Relaxed structures: Cu(001) on Sr-ended SrHfO3(101) (orthorhombic perovskite structure)

The metal film is strained to fit the substrate, and the learned potential PET-MAD placed it. DFT then relaxed the substrate's upper half and the film's two nearest planes, with the rest of the film rigid.

The substrate's slab alone (12 Hf, 36 O and 12 Sr atoms), relaxed in r2SCAN+rVV10:
60
Lattice="0 8.1393 0 -8.1563 0 0 0 0 29.1872" pbc="T T F"
O -6.122 2.038 5.5
O -1.865 6.107 5.634
O -4.033 4.129 5.71
O -4.033 8.087 5.711
Hf -6.05 0.064 5.914
Hf -6.05 4.012 5.914
Hf -2.015 4.103 5.939
Hf -2.015 8.111 5.939
O -8.111 0.047 6.132
O -2.011 2.037 6.119
O -8.111 4.029 6.132
O -6.13 6.108 6.062
Sr -4.105 6.106 7.646
Sr -8.143 6.106 7.68
O -5.844 0.319 7.849
Sr -8.049 2.038 7.774
O -5.843 3.756 7.849
Sr -3.907 2.037 7.861
O -2.255 4.36 7.866
O -2.254 7.851 7.866
O -1.764 2.035 9.518
O -5.722 6.105 9.631
O -8.105 4.385 9.659
O -8.106 7.824 9.66
Hf -6.075 0.005 9.916
Hf -1.977 0.008 9.923
Hf -6.074 4.066 9.915
Hf -1.978 4.063 9.923
O -6.416 2.035 10.115
O -4.029 0.301 10.154
O -4.029 3.768 10.154
O -2.215 6.104 10.237
Sr -4.144 6.105 11.825
Sr -0.018 6.105 11.783
O -1.747 0.316 11.934
O -1.747 3.755 11.934
O -6.29 4.372 11.94
O -6.291 7.838 11.941
Sr -3.909 2.035 11.977
Sr -8.016 2.035 12.051
O -5.757 2.035 13.694
O -1.584 6.105 13.735
O -4.02 4.447 13.787
O -4.02 7.763 13.787
Hf -1.986 0.013 14.013
Hf -6.056 4.091 14.027
Hf -1.986 4.058 14.013
Hf -6.056 8.119 14.027
O -8.094 0.373 14.178
O -2.408 2.035 14.175
O -8.094 3.698 14.178
O -6.368 6.105 14.372
Sr -4.003 6.105 15.809
Sr -0.236 6.105 15.838
Sr -4.096 2.036 15.936
O -5.875 0.348 16.026
Sr -7.787 2.035 15.951
O -5.875 3.724 16.026
O -2.112 4.402 16.007
O -2.112 7.808 16.007

The strained film alone (40 Cu atoms), relaxed in r2SCAN+rVV10:
40
Lattice="0 8.1393 0 -8.1563 0 0 0 0 29.1872" pbc="T T F"
Cu -5.62 0.719 18.39
Cu -3.173 1.533 18.39
Cu -0.726 2.347 18.39
Cu -6.435 3.161 18.39
Cu -3.989 3.974 18.39
Cu -1.542 4.788 18.39
Cu -7.251 5.602 18.39
Cu -4.804 6.416 18.39
Cu -2.357 7.23 18.39
Cu -8.067 8.044 18.39
Cu -1.541 0.719 20.073
Cu -7.25 1.532 20.073
Cu -4.803 2.346 20.073
Cu -2.356 3.16 20.073
Cu -8.066 3.974 20.073
Cu -5.619 4.788 20.073
Cu -3.172 5.602 20.073
Cu -0.725 6.416 20.073
Cu -6.435 7.23 20.073
Cu -3.988 8.044 20.073
Cu -5.619 0.72 21.842
Cu -3.172 1.534 21.842
Cu -0.725 2.348 21.842
Cu -6.435 3.162 21.842
Cu -3.988 3.976 21.842
Cu -1.541 4.789 21.842
Cu -7.25 5.603 21.842
Cu -4.803 6.417 21.842
Cu -2.357 7.231 21.842
Cu -8.066 8.045 21.842
Cu -1.541 0.72 23.622
Cu -7.25 1.534 23.622
Cu -4.803 2.348 23.622
Cu -2.357 3.162 23.622
Cu -8.066 3.976 23.622
Cu -5.619 4.79 23.622
Cu -3.172 5.604 23.622
Cu -0.725 6.417 23.622
Cu -6.435 7.231 23.622
Cu -3.988 8.045 23.622
